Relaxed surfaces of Ca2Ag2Hg (P4/mbm)

Miller indices refer to the conventional cell with roughly a = 7.8 Å, c = 4.0 Å. A slab's termination, or an adsorbate's site, needn't be the most stable one. Unless it was free, the lattice is the bulk crystal's, which may come from another functional.

A (201) slab (16 Ag, 16 Ca and 8 Hg atoms), relaxed in r2SCAN+rVV10:
40
Lattice="7.7339 0 0 0 11.2439 0 0 0 24.8488" pbc="T T F"
Ag 5.004 3.722 7.628
Ag 6.597 9.344 7.628
Ca 5.069 0.646 7.923
Ca 6.532 6.268 7.923
Hg 7.69 3.174 8.555
Ca 2.51 5.526 8.636
Hg 3.911 8.796 8.555
Ca 1.357 11.148 8.636
Ag 2.762 2.532 8.655
Ag 1.105 8.154 8.655
Ag 6.72 0.97 10.363
Ag 4.881 6.591 10.363
Ca 5.12 3.496 10.609
Ca 6.481 9.118 10.609
Hg 3.869 0.258 10.98
Hg 7.731 5.88 10.98
Ca 1.408 2.728 11.405
Ca 2.459 8.35 11.405
Ag 2.86 5.326 11.737
Ag 1.007 10.948 11.737
Ag 6.727 3.863 13.112
Ag 4.874 9.485 13.112
Ca 6.326 0.839 13.444
Ca 5.275 6.461 13.444
Hg 3.864 3.309 13.868
Hg 0.003 8.931 13.868
Ca 2.614 0.071 14.24
Ca 1.253 5.693 14.24
Ag 1.014 2.597 14.486
Ag 2.853 8.219 14.486
Ag 4.972 1.035 16.193
Ca 6.377 3.663 16.213
Ag 6.629 6.657 16.193
Ca 5.224 9.285 16.213
Hg 0.044 0.392 16.294
Hg 3.823 6.014 16.294
Ca 2.665 2.921 16.926
Ca 1.202 8.543 16.926
Ag 1.137 5.467 17.221
Ag 2.73 11.089 17.221

A (211) slab (32 Ag, 32 Ca and 16 Hg atoms), relaxed in r2SCAN+rVV10:
80
Lattice="11.2439 0 0 -5.3196 16.455 0 0 0 25.574" pbc="T T F"
Hg 0.104 0.054 8.145
Ca -0.225 6.998 8.534
Ag 7.985 7.541 8.549
Ca 2.773 15.255 8.468
Ag 3.609 3.297 8.591
Ag 6.524 11.477 8.556
Ag -0.264 15.794 8.577
Ca -2.862 14.256 8.651
Ca 0.543 3.179 8.827
Ca 5.387 6.027 8.754
Ca 3.475 11.463 8.87
Ag 9.214 1.721 9.144
Hg 0.488 12.94 9.138
Ag 5.369 13.89 9.075
Hg 8.728 4.666 9.155
Ag 2.343 5.634 9.205
Ag 0.886 10 9.174
Ca 6.157 2.053 9.401
Ca -2.154 10.268 9.356
Hg 2.905 0.89 10.081
Hg 5.959 9.125 10.184
Ca 2.641 8.029 11.035
Ag 7.921 0.289 11.142
Ag 6.574 4.396 11.136
Ag -0.393 8.555 11.142
Ag -1.672 12.614 11.072
Ca 5.583 16.16 11.164
Ca 8.327 6.997 11.41
Hg 3.224 13.749 11.379
Ca 0.083 15.215 11.444
Ca 3.511 4.097 11.535
Hg 0.29 5.518 11.468
Ca 6.5 12.33 11.48
Ag 0.924 2.551 11.73
Ag 3.914 10.791 11.718
Ag -3.007 14.914 11.676
Ag 5.223 6.693 11.758
Ca 9.126 3.032 11.974
Ca 0.867 11.292 12
Hg 5.947 1.908 12.815
Hg -2.381 10.15 12.759
Ca 2.699 0.766 13.574
Ca 5.684 9.026 13.6
Ag -1.656 5.365 13.816
Ag 2.643 9.507 13.844
Ag -0.347 1.267 13.856
Ag 1.255 13.599 13.898
Ca 0.055 7.961 14.039
Hg 3.277 6.54 14.106
Ca -1.836 13.298 14.13
Ca 2.991 16.182 14.094
Ca 6.484 5.06 14.164
Hg 6.267 14.764 14.195
Ag 3.96 3.503 14.432
Ag 8.236 7.662 14.438
Ag 6.889 11.769 14.432
Ca 3.908 12.353 14.41
Ca 0.926 4.029 14.539
Ag -0.08 15.899 14.502
Hg 8.852 2.933 15.39
Hg 0.662 11.168 15.493
Ca 5.721 1.79 16.218
Ca -2.591 10.005 16.173
Ag 2.68 2.058 16.4
Ag 1.224 6.424 16.369
Hg 6.082 7.392 16.419
Ag 5.597 10.337 16.43
Hg -2.241 15.573 16.436
Ag 4.121 14.623 16.499
Ca 0.091 0.595 16.704
Ca 3.023 8.879 16.747
Ca -1.82 6.031 16.82
Ca 1.109 14.257 16.923
Ag 8.286 0.581 17.018
Ag 6.825 4.517 17.025
Ca 3.792 5.06 17.04
Ag -0.042 8.761 16.983
Ag -1.488 12.719 16.997
Ca 6.718 13.258 17.106
Hg 3.462 12.004 17.429

A (310) slab (20 Ag, 20 Ca and 10 Hg atoms), relaxed in r2SCAN+rVV10:
50
Lattice="4.0808 0 0 0 24.4568 0 0 0 26.0215" pbc="T T F"
Ag 0 7.529 7.726
Ca 2.04 14.349 7.706
Ca 2.04 19.091 7.753
Ag 0 1.849 7.981
Ca 2.04 9.985 7.982
Hg 0 4.726 8.332
Hg 0 16.78 8.365
Ag 0 21.234 8.374
Ca 2.04 23.6 8.433
Ag 0 12.099 8.732
Ca 2.04 6.875 9.915
Ca 2.04 2.777 10.139
Ag 0 14.495 10.088
Ag 0 19.103 10.24
Ag 0 0.491 10.373
Hg 0 9.757 10.64
Ca 2.04 16.621 10.898
Hg 0 22.141 10.962
Ca 2.04 12.399 11.128
Ag 0 4.76 11.242
Ag 0 7.334 12.185
Ca 2.04 20.14 12.539
Ca 2.04 24.177 12.541
Ag 0 17.823 12.801
Hg 0 2.446 13.011
Hg 0 14.674 13.011
Ag 0 11.525 13.22
Ca 2.04 5.171 13.481
Ca 2.04 9.208 13.482
Ag 0 22.014 13.837
Ag 0 0.131 14.779
Ca 2.04 16.949 14.894
Hg 0 7.207 15.059
Ca 2.04 12.727 15.124
Hg 0 19.591 15.381
Ag 0 4.4 15.649
Ag 0 10.245 15.782
Ca 2.04 2.114 15.883
Ag 0 14.853 15.933
Ca 2.04 22.473 16.106
Ag 0 17.249 17.29
Ca 2.04 5.748 17.588
Ag 0 8.114 17.647
Hg 0 0.166 17.69
Hg 0 12.568 17.657
Ag 0 3.042 18.04
Ca 2.04 19.363 18.039
Ca 2.04 10.257 18.268
Ca 2.04 14.999 18.316
Ag 0 21.819 18.296

A (210) slab (24 Ag, 24 Ca and 12 Hg atoms), relaxed in r2SCAN+rVV10:
60
Lattice="4.0808 0 0 0 34.5871 0 0 0 25.3961" pbc="T T F"
Ag 0 12.304 7.764
Hg 0 32.566 7.781
Ag 0 29.72 7.885
Ag 0 25.122 8.231
Ca 2.04 5.371 8.324
Ca 2.04 9.994 8.748
Ca 2.04 0.459 8.842
Ca 2.04 27.318 8.756
Ag 0 7.53 9.048
Hg 0 3.023 9.098
Ca 2.04 18.436 9.204
Ca 2.04 14.006 9.552
Ca 2.04 23.336 9.619
Hg 0 20.871 9.863
Ca 2.04 31.005 9.894
Ag 0 16.152 10.275
Ag 0 11.955 10.466
Ag 0 28.794 10.508
Ag 0 33.143 10.568
Ag 0 5.359 10.742
Ag 0 1.172 11.193
Hg 0 9.255 11.16
Hg 0 25.831 11.166
Ag 0 18.598 11.473
Ca 2.04 3.259 11.908
Ag 0 22.813 11.895
Ca 2.04 7.104 12.444
Ca 2.04 11.265 12.73
Hg 0 13.835 12.698
Ca 2.04 16.405 12.666
Ca 2.04 28.27 12.66
Hg 0 31.128 12.698
Ca 2.04 33.987 12.736
Ca 2.04 20.566 12.952
Ag 0 4.857 13.501
Ca 2.04 24.41 13.488
Ag 0 9.072 13.924
Hg 0 1.838 14.23
Hg 0 18.415 14.236
Ag 0 26.498 14.203
Ag 0 22.311 14.655
Ag 0 29.113 14.828
Ag 0 15.714 14.93
Ag 0 33.463 14.888
Ag 0 11.517 15.121
Hg 0 6.799 15.533
Ca 2.04 31.252 15.502
Ca 2.04 4.334 15.777
Ca 2.04 13.664 15.844
Ca 2.04 9.234 16.192
Ag 0 20.139 16.348
Hg 0 24.646 16.298
Ca 2.04 0.351 16.64
Ca 2.04 17.676 16.648
Ca 2.04 27.211 16.554
Ca 2.04 22.298 17.072
Ag 0 2.548 17.165
Ag 0 32.537 17.511
Ag 0 15.366 17.632
Hg 0 29.691 17.615

A (210) slab (40 Ag, 40 Ca and 20 Hg atoms), relaxed in r2SCAN+rVV10:
100
Lattice="4.0808 0 0 0 34.5871 0 0 0 32.3135" pbc="T T F"
Ag 0 12.073 7.762
Ag 0 29.744 7.925
Hg 0 32.619 7.916
Ca 2.04 22.653 8.537
Ca 2.04 5.24 8.557
Ca 2.04 9.768 8.766
Ca 2.04 27.19 8.755
Ag 0 24.842 8.947
Ag 0 7.427 8.983
Ca 2.04 18.037 9.017
Ca 2.04 0.532 9.06
Hg 0 20.473 9.448
Hg 0 3.051 9.476
Ca 2.04 13.718 9.636
Ca 2.04 31.016 9.95
Ag 0 15.91 10.24
Ag 0 11.555 10.434
Ag 0 28.822 10.517
Ag 0 33.142 10.708
Ag 0 22.961 11.038
Ag 0 5.57 11.062
Hg 0 8.831 11.349
Ag 0 18.397 11.425
Hg 0 26.106 11.382
Ag 0 1.132 11.523
Ca 2.04 20.603 12.013
Ca 2.04 3.294 12.085
Hg 0 13.727 12.547
Ca 2.04 16.378 12.552
Ca 2.04 11.053 12.663
Ca 2.04 28.33 12.765
Hg 0 31.005 12.779
Ca 2.04 33.851 12.894
Ca 2.04 7.022 13.122
Ca 2.04 24.322 13.168
Ag 0 22.1 13.744
Ag 0 4.827 13.804
Ag 0 9.022 14.186
Ag 0 26.321 14.236
Hg 0 19.027 14.323
Hg 0 1.699 14.442
Ag 0 16.066 14.72
Ag 0 11.658 14.952
Ag 0 28.946 15.049
Ag 0 33.299 14.996
Ca 2.04 13.775 15.41
Ca 2.04 31.034 15.646
Ca 2.04 4.091 15.92
Ca 2.04 21.398 15.862
Hg 0 6.917 16.157
Hg 0 24.211 16.157
Ca 2.04 9.744 16.394
Ca 2.04 27.024 16.452
Ca 2.04 17.388 16.668
Ca 2.04 0.06 16.903
Ag 0 15.123 17.317
Ag 0 19.476 17.265
Ag 0 2.176 17.361
Ag 0 32.356 17.594
Hg 0 12.136 17.872
Hg 0 29.395 17.991
Ag 0 4.812 18.128
Ag 0 22.101 18.077
Ag 0 9.008 18.509
Ag 0 26.321 18.57
Ca 2.04 24.1 19.146
Ca 2.04 6.813 19.192
Ca 2.04 14.571 19.419
Hg 0 17.417 19.535
Ca 2.04 20.092 19.548
Ca 2.04 2.781 19.651
Hg 0 0.108 19.767
Ca 2.04 32.043 19.762
Ca 2.04 10.541 20.229
Ca 2.04 27.819 20.3
Ag 0 12.703 20.79
Hg 0 22.316 20.931
Ag 0 30.025 20.888
Hg 0 5.003 20.965
Ag 0 8.265 21.251
Ag 0 25.461 21.276
Ag 0 15.28 21.605
Ag 0 19.6 21.796
Ag 0 2.279 21.88
Ag 0 32.512 22.073
Ca 2.04 17.406 22.364
Ca 2.04 0.116 22.677
Hg 0 10.783 22.838
Hg 0 27.949 22.866
Ag 0 6.408 23.33
Ca 2.04 13.303 23.253
Ca 2.04 30.385 23.296
Ag 0 23.58 23.367
Ca 2.04 4.067 23.547
Ca 2.04 21.232 23.559
Ca 2.04 8.595 23.757
Ca 2.04 25.769 23.776
Hg 0 15.803 24.397
Ag 0 18.678 24.389
Ag 0 1.762 24.551

A (211) slab (16 Ag, 16 Ca and 8 Hg atoms), relaxed in r2SCAN+rVV10 with the first 18 atoms held:
40
Lattice="8.7445 0 0 -3.8087 10.5791 0 0 0 24.7206" pbc="T T F"
Ca -3.553 10.417 11.002
Ag 2.374 4.712 11.137
Ag 5.794 7.352 11.141
Ca -0.644 5.489 11.389
Ca 3.676 1.899 11.546
Hg -0.389 8.983 11.468
Ag 5.982 0.036 11.794
Ag 0.658 2.676 11.799
Ca 2.776 7.55 11.934
Hg 4.936 4.925 12.787
Ca 7.096 2.3 13.64
Ag 0.469 7.174 13.775
Ag 3.889 9.815 13.78
Ca -2.549 7.951 14.028
Hg 1.516 0.867 14.106
Ca 1.771 4.362 14.185
Ag 4.078 2.498 14.433
Ag -1.247 5.139 14.437
Hg 8.706 0.021 8
Ag -1.081 4.967 8.541
Ca -1.567 8.006 8.491
Ag 4.45 2.276 8.616
Ca 1.224 3.028 8.722
Ca 1.77 10.022 8.867
Ag 2.618 0.322 9.103
Hg 1.397 6.63 9.127
Ag 4.016 8.064 9.096
Ca 4.73 5.097 9.403
Hg 6.925 2.463 10.125
Ca 0.846 10.057 14.572
Hg 2.996 7.357 15.368
Ca 5.126 4.78 16.17
Ag 5.865 1.829 16.438
Ag -1.519 9.558 16.394
Hg -0.253 3.232 16.455
Ca 4.308 10.451 16.665
Ca -0.123 6.82 16.807
Ag 2.204 4.913 17.038
Ag 5.428 7.597 16.968
Ca 2.689 1.863 17.067

A (301) slab (20 Ag, 20 Ca and 10 Hg atoms), relaxed in r2SCAN+rVV10:
50
Lattice="7.7339 0 0 0 14.4806 0 0 0 26.4677" pbc="T T F"
Ag 5.067 11.582 8.049
Ca 2.021 12.953 8.374
Ag 6.592 5.545 8.626
Ca 5.147 8.277 8.575
Hg 7.629 10.554 8.945
Ag 2.844 10.19 9.112
Ca 6.597 2.275 9.403
Ca 1.37 7.541 9.44
Ag 4.947 14.085 9.481
Hg 3.93 5.24 9.583
Ag 1.132 4.465 9.693
Ca 2.563 1.832 10.265
Hg 7.697 13.858 10.695
Ca 5.099 11.339 10.931
Ag 6.692 8.743 11.086
Ag 2.85 13.428 11.242
Ca 6.575 5.706 11.576
Hg 3.792 8.346 11.605
Ag 4.902 3.265 11.654
Ca 1.397 10.775 11.751
Ca 2.503 5.155 12.378
Hg 0.019 2.65 12.483
Ca 5.271 0.343 12.645
Ag 1.027 7.774 12.605
Ag 6.784 12.294 13.185
Ag 2.917 2.211 13.283
Ca 1.404 14.161 13.822
Ag 4.894 6.73 13.862
Hg 3.886 11.854 13.985
Ca 6.37 9.349 14.089
Ca 5.264 3.73 14.717
Ag 1.035 11.24 14.813
Hg 7.659 6.158 14.863
Ca 2.708 8.799 14.892
Ag 6.717 1.077 15.225
Ag 2.825 5.761 15.381
Ca 1.232 3.165 15.537
Hg 3.83 0.647 15.773
Ca 6.43 12.672 16.202
Ag 4.999 10.04 16.775
Hg 0.063 9.265 16.885
Ag 1.08 0.42 16.987
Ca 5.237 6.963 17.028
Ca 2.73 12.229 17.065
Ag 6.711 4.314 17.355
Hg 3.762 3.95 17.522
Ag 2.725 8.959 17.842
Ca 1.28 6.227 17.893
Ca 5.887 1.552 18.094
Ag 1.2 2.922 18.419

A (311) slab (20 Ag, 20 Ca and 10 Hg atoms), relaxed in r2SCAN+rVV10 with the first 18 atoms held:
50
Lattice="8.7445 0 0 3.0314 13.306 0 0 0 24.9897" pbc="T T F"
Ca 5.191 6.407 10.968
Ca 8.611 8.536 11.093
Ag 5.594 9.347 11.186
Ag 5.794 3.431 11.712
Hg 8.356 5.095 11.709
Ag 2.174 6.759 11.706
Hg 9.871 11.748 11.709
Ag 2.374 0.842 12.232
Ca 8.1 1.654 12.325
Ca 2.776 3.782 12.45
Ca 3.287 9.344 13.066
Ca 6.707 11.472 13.191
Ag 3.689 12.284 13.284
Hg 4.936 1.379 13.807
Ag 3.889 6.368 13.81
Hg 6.451 8.032 13.807
Ag 9.014 9.695 13.803
Ag 9.214 3.779 14.33
Ag 0.917 0.358 7.734
Ag 5.381 1.376 7.815
Hg 6.505 12.571 7.888
Hg 4.942 5.975 7.994
Ca 5.953 9.189 8.122
Ag 9.324 8.574 8.216
Ca 9.762 11.564 8.204
Ca 7.248 3.627 8.936
Ca 1.845 5.679 8.922
Ag 7.565 6.624 8.945
Ag 4.116 3.544 9.365
Ag 7.631 0.736 9.491
Hg 3.019 8.902 9.723
Hg 1.505 2.346 9.821
Ag 7.42 11.107 10.127
Ca 4.215 12.024 10.235
Ca 4.795 0.775 10.595
Ca 6.206 4.555 14.444
Ca 9.608 6.762 14.535
Ca 10.001 12.317 15.092
Ca 1.777 1.095 15.282
Ag 7.478 1.956 15.441
Hg 4.677 10.715 15.644
Hg 3.106 4.193 15.758
Ag 10.829 9.414 15.894
Ag 7.006 12.421 16.027
Ag 7.267 6.574 16.433
Ca 4.31 7.446 16.538
Ca 7.68 9.508 16.548
Ca 4.941 1.82 17.044
Ca 8.828 4.072 17.311
Ag 5.565 4.68 17.392

A (221) slab (20 Ag, 20 Ca and 10 Hg atoms), relaxed in r2SCAN+rVV10:
50
Lattice="10.9374 0 0 5.4687 9.8243 0 0 0 26.3778" pbc="T T F"
Ag 14.609 8.365 7.77
Ca 6.338 0.026 7.927
Ca 13.622 5.079 8.293
Ag 3.837 1.968 8.474
Ag 1.047 1.789 8.673
Ca 8.066 8.925 8.926
Hg 5.486 6.688 9.102
Ag 9.035 0.998 9.173
Hg 10.848 7.037 9.172
Ca 6.242 3.408 9.83
Ag 8.141 6.082 9.846
Ca 10.126 3.784 9.88
Ca 13.689 8.078 10.509
Hg 5.363 0.215 10.928
Hg 0.109 0.191 10.997
Ag 4.082 5.167 11.117
Ag 12.334 5.332 11.116
Ca 2.661 2.442 11.225
Ag 8.211 9.299 11.938
Ag 8.145 4.449 12.133
Ca 6.278 6.881 12.219
Ca 10.067 6.882 12.231
Ca 8.223 1.501 12.401
Hg 5.469 3.736 13.189
Hg 10.937 3.736 13.189
Ag 12.298 8.64 13.162
Ag 15.046 8.657 13.216
Ca 13.652 5.972 13.977
Ca 0.87 0.59 14.147
Ca 4.659 0.591 14.159
Ag 2.793 3.023 14.245
Ag 8.195 7.997 14.44
Ca 8.277 5.03 15.153
Ag 9.541 2.14 15.262
Ag 6.855 2.305 15.26
Hg 5.574 7.257 15.449
Hg 10.828 7.281 15.381
Ca 13.655 9.219 15.869
Ag 2.796 1.39 16.532
Ca 11.749 3.689 16.498
Ca 4.696 4.064 16.547
Hg 11.027 0.435 17.206
Ag 12.84 6.474 17.205
Hg 5.451 0.784 17.276
Ca 8.34 8.372 17.452
Ag 9.891 5.683 17.705
Ag 7.101 5.504 17.903
Ca 8.253 2.394 18.085
Ca 4.6 7.446 18.451
Ag 12.735 8.932 18.608

A (111) slab (32 Ag, 32 Ca and 16 Hg atoms), relaxed in r2SCAN+rVV10:
80
Lattice="8.7445 0 0 -3.8087 17.0692 0 0 0 28.1023" pbc="T T F"
Ag 4.649 1.51 7.799
Ag -0.92 16.503 7.775
Ca 1.493 2.381 8.097
Ca -0.929 11.129 8.15
Ag -0.928 4.264 8.382
Ag 5.64 13.053 8.426
Ca 2.733 12.709 9.138
Ca 4.796 4.184 9.22
Ca -1.457 7.201 9.184
Ca -3.543 15.926 9.187
Hg 6.984 1.588 9.364
Hg -0.489 14.229 9.368
Hg 1.531 5.735 9.458
Hg 4.892 10.133 9.491
Ag 2.048 15.822 9.572
Ag 4.134 7.246 9.796
Ca 1.787 9.06 10.232
Ca 3.651 0.557 10.433
Ag -1.208 9.673 10.781
Ag 0.45 11.827 10.766
Ag 0.702 1.249 10.91
Ag 2.466 3.334 10.913
Ca -0.597 4.039 11.295
Ca -2.634 12.582 11.307
Ag 3.742 14.46 11.398
Ag 5.814 5.9 11.542
Ca 7.047 0.27 12.362
Hg 5 3.066 12.442
Ca 2.846 5.855 12.429
Hg -0.345 7.298 12.391
Ca 5.202 8.793 12.432
Hg 3.003 11.59 12.355
Ca 0.839 14.348 12.362
Hg -2.341 15.838 12.416
Ag 2.177 8.782 13.194
Ag 4.054 0.246 13.302
Ca -0.173 10.619 13.595
Ca 1.797 2.102 13.724
Ag 7.517 2.721 14.026
Ag 0.515 4.899 14.032
Ag 5.548 11.266 14.07
Ag -1.454 13.445 14.076
Ca 4.265 14.064 14.378
Ca 6.236 5.547 14.507
Ag 2.009 15.92 14.8
Ag 3.886 7.384 14.908
Hg 8.404 0.328 15.686
Ca 5.223 1.818 15.74
Hg 3.059 4.576 15.747
Ca 0.861 7.373 15.67
Hg 6.408 8.868 15.711
Ca 3.216 10.311 15.674
Hg 1.063 13.1 15.66
Ca -0.984 15.896 15.741
Ag 0.249 10.266 16.56
Ag 2.32 1.706 16.704
Ca -0.048 3.584 16.796
Ca -2.084 12.127 16.808
Ag 3.597 12.832 17.189
Ag 5.361 14.917 17.192
Ag 5.613 4.339 17.337
Ag 7.27 6.493 17.321
Ca 2.412 15.609 17.67
Ca 4.276 7.106 17.871
Ag 1.928 8.92 18.306
Ag 4.015 0.344 18.53
Hg 1.171 6.033 18.611
Hg 4.531 10.431 18.644
Hg 6.552 1.937 18.734
Hg -0.921 14.578 18.739
Ca 0.861 0.24 18.916
Ca -1.224 8.965 18.918
Ca 1.267 11.982 18.882
Ca 3.33 3.457 18.965
Ag 0.423 3.113 19.676
Ag -1.754 11.902 19.72
Ca 6.992 5.037 19.952
Ca 4.57 13.785 20.006
Ag 1.414 14.656 20.303
Ag 3.174 16.732 20.327

A (311) slab (20 Ag, 20 Ca and 10 Hg atoms), relaxed in r2SCAN+rVV10 with the first 20 atoms held:
50
Lattice="8.7445 0 0 3.0314 13.306 0 0 0 25.5158" pbc="T T F"
Ca 0.256 0.533 10.968
Ca 3.676 2.662 11.093
Ag 9.402 3.473 11.186
Ag 5.982 0.885 11.706
Hg 4.936 5.874 11.709
Ag 3.889 10.863 11.712
Hg 6.451 12.527 11.709
Ag 9.214 8.274 12.232
Ca 6.196 9.086 12.325
Ca 9.616 11.215 12.45
Ca 7.096 3.47 13.066
Ca 1.771 5.599 13.191
Ag 7.498 6.41 13.284
Ag 7.698 0.494 13.81
Hg 1.516 2.158 13.807
Ag 4.078 3.822 13.803
Hg 3.031 8.811 13.807
Ag 7.309 11.211 14.33
Ca 4.292 12.023 14.423
Ca 4.68 0.846 14.548
Ag 3.578 8.787 7.851
Hg 8.733 0.04 7.994
Ag 4.362 2.623 8.175
Ca 1.01 3.15 8.165
Ca 4.795 5.578 8.37
Ca 8.689 13.094 8.947
Ag 2.638 0.688 9.005
Ca 5.307 11.048 8.97
Ag 5.859 8.157 9.419
Ag 10.925 10.938 9.4
Hg 6.78 3.09 9.729
Hg 8.269 9.799 9.881
Ag 2.385 5.265 10.076
Ca 8.059 6.192 10.219
Ca 2.94 8.184 10.61
Ca 5.014 6.478 14.904
Ca 8.696 8.484 15.292
Ag 5.511 9.422 15.325
Hg 8.47 4.91 15.688
Hg 9.926 11.571 15.759
Ag 5.829 3.752 16.039
Ag 2.14 6.463 16.15
Ag 2.34 0.597 16.511
Ca 8.086 1.625 16.513
Ca 2.736 3.553 16.564
Ca 3.179 9.071 17.194
Ca 6.917 11.312 17.34
Ag 3.563 12.045 17.331
Hg 6.471 7.919 17.554
Ag 4.483 5.899 17.681

A (210) slab (12 Ag, 12 Ca and 6 Hg atoms), relaxed in r2SCAN+rVV10 with the first 12 atoms held:
30
Lattice="4.0808 0 0 0 17.2935 0 0 0 24.9681" pbc="T T F"
Ag 0 15.992 10.535
Hg 0 8.647 10.969
Ag 0 1.301 11.402
Ag 0 5.622 11.397
Ca 2.04 3.356 12.087
Ca 2.04 10.987 12.595
Hg 0 13.835 12.698
Ca 2.04 16.683 12.801
Ca 2.04 7.02 13.309
Ag 0 4.754 13.999
Ag 0 9.075 13.994
Hg 0 1.729 14.427
Ag 0 12.656 7.845
Hg 0 15.511 7.78
Ag 0 7.941 8.228
Ca 2.04 10.204 8.557
Ca 2.04 0.735 9.006
Ca 2.04 5.85 9.061
Hg 0 3.392 9.511
Ca 2.04 13.841 9.906
Ag 0 11.589 10.419
Ag 0 11.627 14.929
Ag 0 16.051 14.921
Ca 2.04 13.8 15.478
Hg 0 6.935 15.881
Ca 2.04 4.451 16.301
Ca 2.04 9.53 16.268
Ca 2.04 0.196 16.74
Ag 0 2.413 17.228
Ag 0 15.164 17.522

A (110) slab (12 Ag, 12 Ca and 6 Hg atoms), relaxed in r2SCAN+rVV10 with the first 13 atoms held:
30
Lattice="4.0808 0 0 0 10.9374 0 0 0 30.6229" pbc="T T F"
Ca 2.04 8.203 12.175
Hg 0 0 12.979
Hg 0 5.469 12.979
Ca 2.04 2.734 13.782
Ag 0 8.203 14.341
Ag 0 1.363 15.713
Ag 0 4.106 15.713
Ca 2.04 6.272 15.713
Ca 2.04 10.134 15.713
Ag 0 8.203 17.085
Ca 2.04 2.734 17.644
Hg 0 0 18.447
Hg 0 5.469 18.447
Hg 0 5.486 7.844
Hg 0 10.92 7.844
Ca 2.04 8.203 8.202
Ag 0 2.734 8.671
Ca 2.04 0.856 10.265
Ca 2.04 4.612 10.265
Ag 0 6.854 10.324
Ag 0 9.552 10.324
Ag 0 2.734 11.551
Ca 2.04 8.203 19.268
Ag 0 2.734 19.84
Ca 2.04 0.834 21.133
Ca 2.04 4.635 21.133
Ag 0 6.838 21.205
Ag 0 9.568 21.205
Ag 0 2.734 22.626
Ca 2.04 8.203 23.069
